Relaxed structures from a DFT study of gaseous Ga(OSiH3); name: (siloxo)gallium

They can include metastable forms and fragments. An ion may have rearranged or come apart. Learned potentials proposed many of the starting structures.

The neutral form of Ga(OSiH3) (1 Ga, 3 H, 1 O and 1 Si atoms, singlet), relaxed in ωB97X-D3(BJ):
6
pbc="F F F"
Ga -0.744 1.12 2.51
Si 0.151 -0.228 -0.51
O -0.266 0.412 0.924
H -0.029 0.766 -1.602
H 1.576 -0.654 -0.501
H -0.688 -1.416 -0.82

The cation of Ga(OSiH3) (1 Ga, 3 H, 1 O and 1 Si atoms, charge +1, doublet), relaxed in ωB97X-D3(BJ):
6
pbc="F F F"
Ga 0.788 -0.181 -2.446
Si -0.187 0.09 0.579
O 0.28 -0.695 -0.879
H -1.397 0.876 0.276
H 0.939 0.953 0.982
H -0.423 -1.043 1.487

The anion of Ga(OSiH3) (1 Ga, 3 H, 1 O and 1 Si atoms, charge -1, doublet), relaxed in ωB97X-D3(BJ):
6
pbc="F F F"
Ga -1.045 1.224 2.157
Si 0.196 -0.227 -0.398
O 0.32 0.411 1.066
H -0.267 0.73 -1.456
H 1.525 -0.735 -0.884
H -0.729 -1.403 -0.486
